Relaxed structures from a DFT study of the reaction H* + H* → H2(g) (recombinative desorption) at neighbouring atoms of two dimers in one row (Si-H and Si-H) on otherwise clean Si0.25Ge0.75(001)-2×1

They can include metastable forms and reference structures, such as a clean host or a free molecule. Learned potentials proposed many of the starting structures, and made any amorphous part.

A slab (Ge84H34Si28), relaxed in r2SCAN+rVV10 with the first 64 atoms held:
146
Lattice="15.8444 0 0 0 15.8444 0 0 0 22.5" pbc="T T F"
H 1.981 0.81 6
H 5.942 0.81 6
H 9.903 0.81 6
H 13.864 0.81 6
H 1.981 3.152 6
H 5.942 3.152 6
H 9.903 3.152 6
H 13.864 3.152 6
H 1.981 4.771 6
H 5.942 4.809 6.033
H 9.903 4.771 6
H 13.864 4.771 6
H 1.981 7.113 6
H 5.942 7.075 6.033
H 9.903 7.113 6
H 13.864 7.113 6
H 1.981 8.732 6
H 5.942 8.732 6
H 9.903 8.732 6
H 13.864 8.77 6.033
H 13.864 11.036 6.033
H 1.981 11.074 6
H 5.942 11.074 6
H 9.903 11.074 6
H 1.981 12.731 6.033
H 5.942 12.731 6.033
H 9.903 12.693 6
H 13.864 12.693 6
H 1.981 14.997 6.033
H 5.942 14.997 6.033
H 9.903 15.035 6
H 13.864 15.035 6
Ge 1.981 1.981 7
Ge 5.942 1.981 7
Ge 9.903 1.981 7
Ge 13.864 1.981 7
Ge 1.981 5.942 7
Si 5.942 5.942 7
Ge 9.903 5.942 7
Ge 13.864 5.942 7
Ge 1.981 9.903 7
Ge 5.942 9.903 7
Ge 9.903 9.903 7
Si 13.864 9.903 7
Si 1.981 13.864 7
Si 5.942 13.864 7
Ge 9.903 13.864 7
Ge 13.864 13.864 7
Ge 0 1.981 8.401
Ge 3.961 1.981 8.401
Si 7.922 1.981 8.401
Ge 11.883 1.981 8.401
Ge 0 5.942 8.401
Si 3.961 5.942 8.401
Ge 7.922 5.942 8.401
Ge 11.883 5.942 8.401
Ge 0 9.903 8.401
Ge 3.961 9.903 8.401
Ge 7.922 9.903 8.401
Si 11.883 9.903 8.401
Ge 0 13.864 8.401
Ge 3.961 13.864 8.401
Si 7.922 13.864 8.401
Ge 11.883 13.864 8.401
Si 7.899 0.001 9.714
Si 11.912 11.856 9.735
Ge 3.98 0.004 9.811
Ge 11.967 0 9.822
Si 15.829 0.006 9.787
Ge 7.85 3.933 9.792
Ge 3.98 3.995 9.79
Ge 11.886 3.957 9.827
Ge 15.761 3.962 9.809
Ge 0.027 7.92 9.824
Ge 3.996 7.892 9.795
Ge 7.923 7.925 9.83
Ge 11.946 7.948 9.792
Ge 3.944 11.881 9.818
Ge 7.883 11.909 9.786
Si 15.822 11.88 9.773
Ge 1.941 3.985 11.105
Ge 9.848 3.954 11.14
Si 2.026 7.962 11.124
Si 1.92 11.851 11.083
Ge 9.936 11.855 11.085
Si 1.959 15.833 11.064
Ge 9.881 15.803 11.067
Ge 5.994 0.017 11.237
Si 13.937 0.033 11.248
Ge 9.959 7.947 11.173
Ge 13.849 11.881 11.194
Ge 13.826 3.934 11.336
Ge 5.912 3.981 11.319
Ge 5.957 7.908 11.297
Ge 13.905 7.905 11.287
Ge 5.921 11.891 11.286
Ge 1.973 1.946 12.439
Si 1.981 9.92 12.415
Ge 1.982 13.849 12.408
Si 9.883 13.831 12.411
Ge 9.876 1.924 12.503
Ge 9.888 5.93 12.542
Ge 1.972 5.995 12.497
Si 9.903 9.942 12.503
Ge 13.88 13.898 12.638
Si 13.862 1.929 12.695
Ge 5.9 1.974 12.749
Ge 5.947 9.902 12.73
Ge 13.875 9.914 12.701
Ge 5.926 13.893 12.721
Ge 13.886 5.937 12.789
Ge 5.99 5.956 12.805
Si 8.039 13.872 13.912
Ge 11.775 14.031 13.931
Ge 11.827 1.849 14.031
Si 3.822 1.851 14.005
Ge 0.041 2.098 14.022
Ge 11.803 9.714 14.04
Ge 3.833 9.813 13.998
Ge 8.046 9.89 14.024
Ge 0.132 9.963 13.994
Ge 0.081 13.717 14.028
Si 3.848 14.037 13.985
Ge 7.955 2.107 14.146
Si 0.101 5.834 14.074
Ge 3.887 6.077 14.102
Ge 11.809 6.095 14.128
Ge 8.064 5.936 14.157
Si 0.986 7.868 14.746
Si 8.933 0.043 14.75
Ge 2.969 3.942 14.828
Ge 11.072 11.884 14.786
Ge 2.984 11.957 14.788
Ge 0.98 15.84 14.823
Ge 10.928 3.963 14.857
Si 8.652 11.945 15.131
Si 8.733 7.957 15.297
Ge 3.38 0.01 15.582
Ge 0.577 3.973 15.624
Ge 3.261 7.972 15.647
Ge 0.614 11.844 15.64
Ge 11.229 15.823 15.615
Ge 8.555 3.992 15.711
Ge 11.22 7.947 15.723
H 8.057 8.029 16.629
H 8.321 12.005 16.584

A slab (Ge84H36Si28), relaxed in r2SCAN+rVV10 with the first 64 atoms held:
148
Lattice="15.8444 0 0 0 15.8444 0 0 0 25" pbc="T T F"
H 1.981 0.81 6
H 5.942 0.81 6
H 9.903 0.81 6
H 13.864 0.81 6
H 1.981 3.152 6
H 5.942 3.152 6
H 9.903 3.152 6
H 13.864 3.152 6
H 1.981 4.771 6
H 5.942 4.809 6.032
H 9.903 4.771 6
H 13.864 4.771 6
H 1.981 7.113 6
H 5.942 7.075 6.032
H 9.903 7.113 6
H 13.864 7.113 6
H 1.981 8.732 6
H 5.942 8.732 6
H 9.903 8.732 6
H 13.864 8.77 6.032
H 13.864 11.036 6.032
H 1.981 11.074 6
H 5.942 11.074 6
H 9.903 11.074 6
H 1.981 12.731 6.032
H 5.942 12.731 6.032
H 9.903 12.693 6
H 13.864 12.693 6
H 1.981 14.997 6.032
H 5.942 14.997 6.032
H 9.903 15.035 6
H 13.864 15.035 6
Ge 1.981 1.981 7
Ge 5.942 1.981 7
Ge 9.903 1.981 7
Ge 13.864 1.981 7
Ge 1.981 5.942 7
Si 5.942 5.942 7
Ge 9.903 5.942 7
Ge 13.864 5.942 7
Ge 1.981 9.903 7
Ge 5.942 9.903 7
Ge 9.903 9.903 7
Si 13.864 9.903 7
Si 1.981 13.864 7
Si 5.942 13.864 7
Ge 9.903 13.864 7
Ge 13.864 13.864 7
Ge 0 1.981 8.401
Ge 3.961 1.981 8.401
Si 7.922 1.981 8.401
Ge 11.883 1.981 8.401
Ge 0 5.942 8.401
Si 3.961 5.942 8.401
Ge 7.922 5.942 8.401
Ge 11.883 5.942 8.401
Ge 0 9.903 8.401
Ge 3.961 9.903 8.401
Ge 7.922 9.903 8.401
Si 11.883 9.903 8.401
Ge 0 13.864 8.401
Ge 3.961 13.864 8.401
Si 7.922 13.864 8.401
Ge 11.883 13.864 8.401
Si 7.904 0.004 9.717
Si 11.912 11.857 9.736
Ge 3.983 0.002 9.815
Ge 11.965 0.001 9.826
Si 15.824 0.003 9.795
Ge 7.852 3.934 9.792
Ge 3.983 3.995 9.789
Ge 11.891 3.957 9.823
Ge 15.769 3.961 9.806
Ge 0.021 7.922 9.827
Ge 3.991 7.893 9.796
Ge 7.909 7.919 9.814
Ge 11.937 7.947 9.787
Ge 3.944 11.881 9.821
Ge 7.889 11.91 9.788
Si 15.822 11.883 9.773
Ge 9.854 3.946 11.136
Ge 1.946 3.983 11.106
Ge 9.934 7.949 11.143
Si 2.021 7.963 11.128
Si 1.92 11.855 11.085
Ge 9.94 11.868 11.088
Si 1.961 15.832 11.066
Ge 9.879 15.798 11.074
Ge 6.001 0.009 11.244
Ge 13.852 11.894 11.195
Si 13.929 0.02 11.263
Ge 13.834 3.922 11.328
Ge 5.915 3.973 11.32
Ge 5.956 7.912 11.295
Ge 13.891 7.922 11.29
Ge 5.925 11.895 11.286
Ge 1.977 1.946 12.439
Si 1.982 9.922 12.415
Si 9.907 13.842 12.418
Ge 1.983 13.851 12.417
Ge 9.881 1.93 12.508
Ge 9.883 5.937 12.508
Ge 1.977 5.993 12.497
Si 9.915 9.922 12.454
Si 13.87 1.926 12.699
Ge 5.956 9.909 12.731
Ge 13.874 9.93 12.706
Ge 5.948 13.887 12.737
Ge 13.846 13.89 12.674
Ge 5.907 1.968 12.756
Ge 13.921 5.935 12.762
Ge 5.981 5.954 12.795
Si 8.072 13.854 13.925
Ge 11.838 1.821 14.041
Si 3.824 1.852 14.006
Ge 0.05 2.087 14.023
Ge 3.835 9.822 13.996
Ge 8.078 9.938 13.996
Ge 11.758 9.932 13.975
Ge 0.134 9.967 13.998
Ge 0.072 13.708 14.033
Si 3.859 14.041 13.989
Ge 11.728 13.966 13.963
Si 0.112 5.827 14.082
Ge 8.065 5.9 14.137
Ge 11.826 5.977 14.061
Ge 3.887 6.08 14.109
Ge 7.968 2.082 14.153
Si 0.985 7.87 14.749
Si 8.967 0.023 14.764
Ge 2.97 3.943 14.832
Ge 2.987 11.966 14.793
Ge 0.981 15.825 14.827
Ge 10.898 3.899 14.894
Si 8.694 11.949 15.187
Ge 11.137 11.947 15.209
Si 8.656 7.958 15.25
Ge 11.1 7.97 15.284
Ge 3.382 0.012 15.583
Ge 0.579 3.962 15.631
Ge 3.263 7.98 15.648
Ge 0.619 11.844 15.648
Ge 11.255 15.799 15.613
Ge 8.523 3.977 15.729
H 8.132 11.978 16.568
H 8.155 8.026 16.654
H 11.679 7.988 16.708
H 11.66 11.946 16.654

A slab (Ge84H34Si28), relaxed in r2SCAN+rVV10 with the first 64 atoms held:
146
Lattice="15.8444 0 0 0 15.8444 0 0 0 25" pbc="T T F"
H 1.981 0.81 6
H 5.942 0.81 6
H 9.903 0.81 6
H 13.864 0.81 6
H 1.981 3.152 6
H 5.942 3.152 6
H 9.903 3.152 6
H 13.864 3.152 6
H 1.981 4.771 6
H 5.942 4.809 6.032
H 9.903 4.771 6
H 13.864 4.771 6
H 1.981 7.113 6
H 5.942 7.075 6.032
H 9.903 7.113 6
H 13.864 7.113 6
H 1.981 8.732 6
H 5.942 8.732 6
H 9.903 8.732 6
H 13.864 8.77 6.032
H 13.864 11.036 6.032
H 1.981 11.074 6
H 5.942 11.074 6
H 9.903 11.074 6
H 1.981 12.731 6.032
H 5.942 12.731 6.032
H 9.903 12.693 6
H 13.864 12.693 6
H 1.981 14.997 6.032
H 5.942 14.997 6.032
H 9.903 15.035 6
H 13.864 15.035 6
Ge 1.981 1.981 7
Ge 5.942 1.981 7
Ge 9.903 1.981 7
Ge 13.864 1.981 7
Ge 1.981 5.942 7
Si 5.942 5.942 7
Ge 9.903 5.942 7
Ge 13.864 5.942 7
Ge 1.981 9.903 7
Ge 5.942 9.903 7
Ge 9.903 9.903 7
Si 13.864 9.903 7
Si 1.981 13.864 7
Si 5.942 13.864 7
Ge 9.903 13.864 7
Ge 13.864 13.864 7
Ge 0 1.981 8.401
Ge 3.961 1.981 8.401
Si 7.922 1.981 8.401
Ge 11.883 1.981 8.401
Ge 0 5.942 8.401
Si 3.961 5.942 8.401
Ge 7.922 5.942 8.401
Ge 11.883 5.942 8.401
Ge 0 9.903 8.401
Ge 3.961 9.903 8.401
Ge 7.922 9.903 8.401
Si 11.883 9.903 8.401
Ge 0 13.864 8.401
Ge 3.961 13.864 8.401
Si 7.922 13.864 8.401
Ge 11.883 13.864 8.401
Si 7.899 0 9.714
Si 11.911 11.856 9.735
Ge 3.98 0.004 9.811
Ge 11.968 0 9.822
Si 15.829 0.005 9.787
Ge 7.849 3.933 9.792
Ge 3.979 3.996 9.79
Ge 11.885 3.956 9.828
Ge 15.76 3.962 9.809
Ge 0.027 7.92 9.825
Ge 3.997 7.892 9.795
Ge 7.922 7.924 9.828
Ge 11.946 7.948 9.791
Ge 3.944 11.881 9.818
Ge 7.883 11.909 9.786
Si 15.821 11.881 9.773
Ge 9.846 3.949 11.142
Ge 1.94 3.985 11.105
Si 2.027 7.961 11.123
Si 1.92 11.853 11.082
Ge 9.937 11.853 11.085
Si 1.96 15.834 11.063
Ge 9.881 15.8 11.066
Ge 5.994 0.017 11.238
Si 13.937 0.035 11.248
Ge 9.958 7.941 11.171
Ge 13.848 11.882 11.194
Ge 13.825 3.934 11.337
Ge 5.911 3.982 11.319
Ge 5.957 7.909 11.297
Ge 13.904 7.905 11.288
Ge 5.92 11.892 11.287
Ge 1.973 1.946 12.438
Si 1.982 9.921 12.411
Si 9.882 13.828 12.409
Ge 1.982 13.851 12.41
Ge 9.878 1.917 12.506
Ge 9.888 5.926 12.543
Ge 1.975 5.995 12.499
Si 9.9 9.936 12.497
Ge 13.879 13.898 12.639
Si 13.862 1.929 12.695
Ge 5.899 1.975 12.75
Ge 5.947 9.904 12.73
Ge 13.873 9.915 12.7
Ge 5.926 13.895 12.723
Ge 13.885 5.937 12.791
Ge 5.99 5.958 12.806
Si 8.04 13.879 13.91
Ge 11.774 14.037 13.932
Si 3.819 1.857 14.002
Ge 11.828 1.852 14.032
Ge 0.042 2.092 14.02
Ge 11.798 9.719 14.036
Ge 3.831 9.818 13.995
Ge 8.048 9.892 14.022
Ge 0.134 9.957 13.988
Ge 0.08 13.712 14.029
Si 3.849 14.042 13.987
Ge 7.952 2.113 14.149
Si 0.1 5.828 14.075
Ge 3.89 6.083 14.107
Ge 11.809 6.098 14.131
Ge 8.065 5.939 14.156
Si 8.934 0.051 14.747
Si 0.987 7.862 14.744
Ge 2.969 3.948 14.828
Ge 11.071 11.891 14.787
Ge 2.981 11.962 14.786
Ge 0.98 15.834 14.823
Ge 10.927 3.966 14.857
Si 8.651 11.95 15.13
Si 8.733 7.96 15.296
Ge 3.38 0.016 15.581
Ge 0.578 3.967 15.624
Ge 3.261 7.978 15.649
Ge 0.61 11.837 15.637
Ge 11.23 15.828 15.618
Ge 8.556 3.997 15.712
Ge 11.222 7.953 15.725
H 8.057 8.028 16.629
H 8.31 12.007 16.581

A slab (Ge84H34Si28), relaxed in r2SCAN+rVV10 with the first 64 atoms held:
146
Lattice="15.8444 0 0 0 15.8444 0 0 0 25" pbc="T T F"
H 1.981 0.81 6
H 5.942 0.81 6
H 9.903 0.81 6
H 13.864 0.81 6
H 1.981 3.152 6
H 5.942 3.152 6
H 9.903 3.152 6
H 13.864 3.152 6
H 1.981 4.771 6
H 5.942 4.809 6.032
H 9.903 4.771 6
H 13.864 4.771 6
H 1.981 7.113 6
H 5.942 7.075 6.032
H 9.903 7.113 6
H 13.864 7.113 6
H 1.981 8.732 6
H 5.942 8.732 6
H 9.903 8.732 6
H 13.864 8.77 6.032
H 13.864 11.036 6.032
H 1.981 11.074 6
H 5.942 11.074 6
H 9.903 11.074 6
H 1.981 12.731 6.032
H 5.942 12.731 6.032
H 9.903 12.693 6
H 13.864 12.693 6
H 1.981 14.997 6.032
H 5.942 14.997 6.032
H 9.903 15.035 6
H 13.864 15.035 6
Ge 1.981 1.981 7
Ge 5.942 1.981 7
Ge 9.903 1.981 7
Ge 13.864 1.981 7
Ge 1.981 5.942 7
Si 5.942 5.942 7
Ge 9.903 5.942 7
Ge 13.864 5.942 7
Ge 1.981 9.903 7
Ge 5.942 9.903 7
Ge 9.903 9.903 7
Si 13.864 9.903 7
Si 1.981 13.864 7
Si 5.942 13.864 7
Ge 9.903 13.864 7
Ge 13.864 13.864 7
Ge 0 1.981 8.401
Ge 3.961 1.981 8.401
Si 7.922 1.981 8.401
Ge 11.883 1.981 8.401
Ge 0 5.942 8.401
Si 3.961 5.942 8.401
Ge 7.922 5.942 8.401
Ge 11.883 5.942 8.401
Ge 0 9.903 8.401
Ge 3.961 9.903 8.401
Ge 7.922 9.903 8.401
Si 11.883 9.903 8.401
Ge 0 13.864 8.401
Ge 3.961 13.864 8.401
Si 7.922 13.864 8.401
Ge 11.883 13.864 8.401
Si 7.902 0.003 9.715
Si 11.911 11.855 9.739
Ge 3.982 0.003 9.813
Ge 11.963 0 9.827
Si 15.825 0.003 9.793
Ge 7.851 3.934 9.79
Ge 3.982 3.994 9.788
Ge 11.89 3.958 9.824
Ge 15.77 3.961 9.805
Ge 0.021 7.922 9.826
Ge 3.992 7.893 9.795
Ge 7.912 7.92 9.818
Ge 11.935 7.947 9.791
Ge 3.946 11.882 9.819
Ge 7.893 11.909 9.792
Si 15.823 11.883 9.773
Ge 9.852 3.945 11.136
Ge 1.946 3.983 11.105
Si 2.022 7.963 11.125
Si 1.921 11.856 11.082
Ge 9.946 11.859 11.103
Si 1.96 15.832 11.065
Ge 9.877 15.792 11.074
Ge 5.998 0.012 11.24
Ge 9.937 7.951 11.158
Ge 13.853 11.895 11.194
Si 13.93 0.023 11.258
Ge 13.835 3.922 11.325
Ge 5.913 3.973 11.317
Ge 5.955 7.912 11.295
Ge 13.893 7.92 11.287
Ge 5.925 11.898 11.286
Ge 1.977 1.946 12.438
Si 1.984 9.923 12.411
Si 9.904 13.833 12.426
Ge 1.983 13.851 12.415
Ge 9.877 1.925 12.503
Ge 9.874 5.937 12.517
Ge 1.978 5.994 12.494
Si 9.902 9.919 12.49
Si 13.869 1.927 12.696
Ge 5.949 9.91 12.728
Ge 13.883 9.929 12.702
Ge 5.946 13.893 12.734
Ge 13.852 13.895 12.669
Ge 5.907 1.969 12.753
Ge 13.925 5.934 12.76
Ge 5.979 5.952 12.792
Si 8.063 13.857 13.927
Ge 11.834 1.83 14.031
Si 3.825 1.852 14.003
Ge 0.049 2.087 14.021
Ge 3.833 9.824 13.992
Ge 8.052 9.938 14.017
Ge 11.786 9.925 13.996
Ge 0.139 9.967 13.994
Ge 0.074 13.708 14.031
Si 3.859 14.043 13.987
Ge 11.741 13.984 13.962
Ge 7.965 2.087 14.149
Si 0.114 5.825 14.08
Ge 8.052 5.898 14.141
Ge 11.837 5.988 14.066
Ge 3.888 6.08 14.105
Si 0.99 7.868 14.742
Si 8.964 0.027 14.756
Ge 2.973 3.942 14.829
Ge 2.987 11.968 14.791
Ge 0.983 15.826 14.825
Ge 10.903 3.911 14.878
Si 8.644 7.955 15.249
Si 8.686 11.953 15.184
Ge 11.139 11.954 15.194
Ge 11.105 7.967 15.307
Ge 3.382 0.014 15.582
Ge 0.582 3.962 15.628
Ge 3.264 7.98 15.643
Ge 0.618 11.843 15.646
Ge 11.253 15.813 15.608
Ge 8.53 3.977 15.729
H 8.133 11.992 16.569
H 8.141 8.015 16.653
